Relaxed point defects in LaP7 (P21/c)

Each is one defect in a periodic cell, named by the atoms that it adds and removes. Nearby atoms may have rearranged, and its site needn't be the most stable one. Unless it was free, the lattice is the bulk crystal's, which may come from another functional.

Ca in place of one La atom (CaLa7P56, charge +1), loosely relaxed in r2SCAN:
64
Lattice="-6.5839 0 7.9767 -7.5111 0 -7.9753 0 -11.7608 0" pbc="T T T"
P -6.781 -1.252 -6.497
Ca -8.428 -9.949 -6.319
P -6.495 -7.251 -6.08
P -7.092 -3.355 -5.977
P -5.7 -10.171 -5.167
P -7.983 -6.338 -4.714
P -5.787 -3.709 -4.197
P -4.819 -0.21 -4.24
P -9.767 -11.584 -3.859
P -8.747 -8.147 -3.802
P -9.051 -1.836 -3.58
P -6.566 -5.506 -3.265
P -10.078 -4.698 -2.591
P -3.013 -4.648 -2.513
La -11.419 -7.585 -2.374
La -4.314 -7.498 -2.156
P -2.819 -10.403 -2.131
P -9.889 -10.402 -2.012
P -7.415 -8.516 -2.045
P -10.402 -2.591 -2.002
P -3.376 -2.533 -1.996
P -8.033 -4.56 -1.911
La -6.445 -1.783 -1.738
P -7.795 -10.597 -1.437
P -4.258 -11.315 -0.736
P -11.207 -11.474 -0.613
P -8.771 -7.785 -0.437
P -1.748 -7.742 -0.377
P -9.041 -2.334 -0.258
P -2.063 -2.165 -0.239
P -8.131 -5.756 -0.088
P -1.04 -5.739 -0.056
P -12.963 -6.045 0.077
P -5.96 -5.97 0.106
P -5.001 -9.478 0.209
P -12.3 -4.016 0.402
P -5.291 -3.944 0.413
P -11.975 -9.734 0.564
P -2.852 -0.372 0.724
P -9.758 -0.543 0.753
P -6.346 -1.158 1.446
La -7.58 -9.976 1.718
P -6.06 -7.181 1.916
P -3.72 -9.171 2.004
P -6.661 -3.263 2.008
P -11.255 -1.519 2.041
P -10.523 -9.051 2.096
P -4.285 -1.307 2.101
La -9.687 -4.151 2.272
La -2.661 -4.084 2.253
P -3.994 -7.046 2.546
P -11.073 -7.009 2.679
P -7.511 -6.25 3.291
P -5.086 -9.847 3.603
P -5.326 -3.617 3.779
P -4.418 -0.12 3.932
P -9.248 -11.576 4.015
P -8.269 -8.046 4.235
P -8.606 -1.853 4.363
P -6.09 -5.416 4.723
P -6.969 -8.455 6.013
P -7.543 -4.502 6.121
La -5.988 -1.768 6.266
P -7.331 -10.562 6.489

Ca in place of one La atom (CaLa15P112, charge -1), relaxed in r2SCAN:
128
Lattice="0.4636 11.7608 7.976 -0.4636 11.7608 -7.976 -13.6314 0 7.9774" pbc="T T T"
Ca -1.097 13.539 -6.237
P -4.84 11.63 -4.064
P -2.667 11.897 -3.92
P -1.715 15.421 -3.757
P -2.002 9.869 -3.59
P -3.043 7.065 -2.551
La -4.372 15.859 -2.275
P -2.774 13.085 -2.096
P -0.402 3.292 -1.982
P -3.368 9.177 -1.996
P -0.4 15.062 -1.995
P -0.983 7.228 -1.905
P -0.984 18.972 -1.897
La -6.429 9.986 -1.721
P -7.76 12.944 -1.431
P -0.719 12.948 -1.428
P -11.286 12.195 -0.705
P -4.235 12.182 -0.717
P -1.77 3.998 -0.399
P -1.762 15.744 -0.389
P -9.09 9.539 -0.222
P -2.044 9.537 -0.224
P -2.051 21.3 -0.226
P -1.091 6.014 -0.094
P -1.086 17.769 -0.078
P -5.963 5.746 0.083
P -5.961 17.512 0.082
P -5.012 13.982 0.227
P -5.29 7.771 0.4
P -5.291 19.537 0.403
P -9.874 11.337 0.723
P -2.823 11.337 0.719
P -6.343 10.576 1.432
P -13.398 10.578 1.455
La -7.675 13.533 1.721
La -0.625 13.526 1.735
P -6.062 4.544 1.901
P -6.062 16.308 1.898
P -3.667 2.575 1.988
P -6.66 8.463 1.992
P -10.734 14.347 2.002
P -3.688 14.342 1.996
P -6.662 20.227 1.997
P -11.339 10.434 2.096
P -4.285 10.424 2.09
P -4.28 22.194 2.084
La -2.67 7.636 2.262
La -9.72 7.656 2.269
La -2.668 19.423 2.27
P -4.002 4.687 2.545
P -11.048 16.468 2.552
P -4.004 16.456 2.553
P -0.47 5.446 3.267
P -7.526 5.454 3.271
P -7.52 17.217 3.274
P -0.478 17.222 3.268
P -5.052 1.899 3.582
P -12.085 13.668 3.607
P -5.059 13.655 3.592
P -12.378 8.1 3.76
P -5.334 8.101 3.758
P -5.336 19.867 3.76
P -11.42 11.645 3.916
P -4.391 11.626 3.906
P -9.25 11.886 4.066
P -2.22 11.888 4.067
P -8.307 3.657 4.223
P -8.294 15.416 4.222
P -1.247 15.415 4.211
P -8.573 9.862 4.39
P -1.542 9.862 4.384
P -8.584 21.625 4.388
P -13.16 6.301 4.708
P -6.115 6.302 4.705
P -13.161 18.064 4.702
P -6.109 18.066 4.709
P -9.632 7.062 5.43
P -2.576 7.059 5.419
P -9.629 18.826 5.426
La -10.973 4.097 5.727
La -10.964 15.86 5.706
La -3.9 15.864 5.714
P -9.356 1.328 5.893
P -9.348 13.094 5.883
P -2.301 13.09 5.881
P -6.974 3.295 5.983
P -9.947 9.177 5.983
P -2.906 9.169 5.983
P -6.967 15.055 5.987
P -9.951 20.938 5.986
P -7.573 7.211 6.081
P -7.571 18.975 6.08
La -13.016 9.998 6.25
La -5.962 9.99 6.264
P -7.291 12.942 6.543
P -0.25 12.94 6.52
P -10.812 12.184 7.258
P -3.766 12.177 7.257
P -8.343 3.983 7.579
P -8.343 15.743 7.577
P -8.626 9.536 7.755
P -7.672 6.008 7.898
P -7.672 17.768 7.896
P -12.546 5.76 8.059
P -12.543 17.505 8.056
P -11.63 2.203 8.236
P -11.593 13.979 8.209
P -4.543 13.983 8.201
P -11.878 7.789 8.368
P -11.866 19.528 8.374
P -9.399 11.34 8.695
P -2.349 11.346 8.698
P -12.923 10.586 9.417
P -5.879 10.578 9.417
La -7.2 13.535 9.698
P -12.64 4.546 9.864
P -12.649 16.305 9.875
P -13.241 8.472 9.97
P -10.268 14.345 9.976
P -13.231 20.221 9.965
P -10.864 10.433 10.068
La -9.261 7.653 10.248
P -10.593 16.457 10.537
P -11.638 13.658 11.572
P -11.921 8.11 11.739
P -10.963 11.632 11.89
P -8.791 11.893 12.046
La -12.555 9.998 14.243

Ca in place of one La atom (CaLa15P112, atomic moments summing to 0.5 μB), relaxed in r2SCAN:
128
Lattice="0.4636 11.7608 7.976 -0.4636 11.7608 -7.976 -13.6314 0 7.9774" pbc="T T T"
Ca -1.105 13.495 -6.159
P -4.834 11.635 -4.069
P -2.66 11.889 -3.913
P -1.713 15.415 -3.761
P -2 9.859 -3.591
P -3.049 7.062 -2.56
La -4.371 15.863 -2.273
P -2.765 13.084 -2.094
P -0.389 3.325 -2.029
P -3.366 9.174 -1.997
P -0.391 15.06 -2.004
P -0.99 7.208 -1.91
P -0.981 18.967 -1.91
La -6.425 9.991 -1.718
P -7.773 12.945 -1.429
P -0.705 12.945 -1.438
P -11.291 12.18 -0.706
P -4.227 12.179 -0.718
P -1.764 3.995 -0.442
P -1.759 15.744 -0.404
P -9.088 9.545 -0.228
P -2.035 9.534 -0.23
P -2.046 21.295 -0.228
P -1.081 6.011 -0.092
P -1.083 17.768 -0.088
P -5.963 5.751 0.077
P -5.96 17.514 0.074
P -5.006 13.98 0.222
P -5.289 7.777 0.395
P -5.283 19.537 0.394
P -9.871 11.338 0.724
P -2.809 11.337 0.715
P -13.39 10.579 1.444
P -6.323 10.583 1.446
La -7.669 13.534 1.713
La -0.619 13.541 1.708
P -6.056 4.546 1.893
P -6.063 16.309 1.889
P -3.655 2.585 1.978
P -6.653 8.469 1.994
P -10.738 14.33 1.989
P -3.681 14.348 1.986
P -6.653 20.23 1.987
P -11.333 10.426 2.096
P -4.264 10.43 2.097
P -4.269 22.193 2.086
La -9.715 7.655 2.263
La -2.667 7.65 2.256
La -2.67 19.417 2.262
P -3.995 4.695 2.536
P -11.074 16.438 2.55
P -4.006 16.46 2.544
P -0.477 5.442 3.257
P -7.518 5.457 3.264
P -7.523 17.217 3.264
P -0.472 17.225 3.25
P -5.037 1.906 3.571
P -12.083 13.657 3.604
P -5.044 13.659 3.586
P -12.379 8.107 3.758
P -5.328 8.102 3.757
P -5.334 19.868 3.757
P -11.414 11.635 3.915
P -4.361 11.64 3.917
P -9.245 11.885 4.062
P -2.181 11.903 4.071
P -8.296 3.655 4.212
P -8.294 15.413 4.211
P -1.262 15.433 4.199
P -8.57 9.861 4.387
P -1.521 9.87 4.386
P -8.583 21.631 4.39
P -13.159 6.304 4.698
P -6.11 6.302 4.703
P -13.157 18.057 4.688
P -6.114 18.067 4.701
P -9.628 7.065 5.423
P -2.575 7.065 5.411
P -9.626 18.827 5.417
La -10.957 4.109 5.705
La -10.958 15.865 5.702
La -3.925 15.878 5.697
P -9.369 1.333 5.893
P -9.345 13.092 5.878
P -2.31 13.113 5.895
P -6.977 3.294 5.982
P -9.943 9.178 5.982
P -2.898 9.177 5.976
P -6.973 15.056 5.98
P -9.95 20.936 5.983
P -7.568 7.215 6.074
P -7.57 18.977 6.076
La -13.003 9.999 6.245
La -5.956 9.987 6.257
P -7.288 12.943 6.538
P -0.245 12.992 6.566
P -10.808 12.182 7.253
P -3.763 12.179 7.26
P -8.344 3.99 7.576
P -8.344 15.746 7.573
P -8.621 9.536 7.753
P -7.67 6.014 7.891
P -7.672 17.771 7.892
P -12.535 5.762 8.042
P -12.541 17.513 8.044
P -11.609 2.228 8.205
P -11.586 13.982 8.198
P -4.537 13.987 8.197
P -11.872 7.786 8.373
P -11.867 19.537 8.374
P -9.397 11.34 8.693
P -2.34 11.344 8.692
P -12.919 10.581 9.403
P -5.866 10.583 9.411
La -7.197 13.539 9.688
P -12.657 4.545 9.841
P -12.641 16.31 9.86
P -13.242 8.47 9.967
P -10.265 14.342 9.969
P -13.236 20.223 9.968
P -10.861 10.429 10.064
La -9.254 7.655 10.24
P -10.587 16.456 10.524
P -11.64 13.655 11.563
P -11.917 8.102 11.728
P -10.969 11.627 11.886
P -8.797 11.894 12.045
La -12.547 9.973 14.244
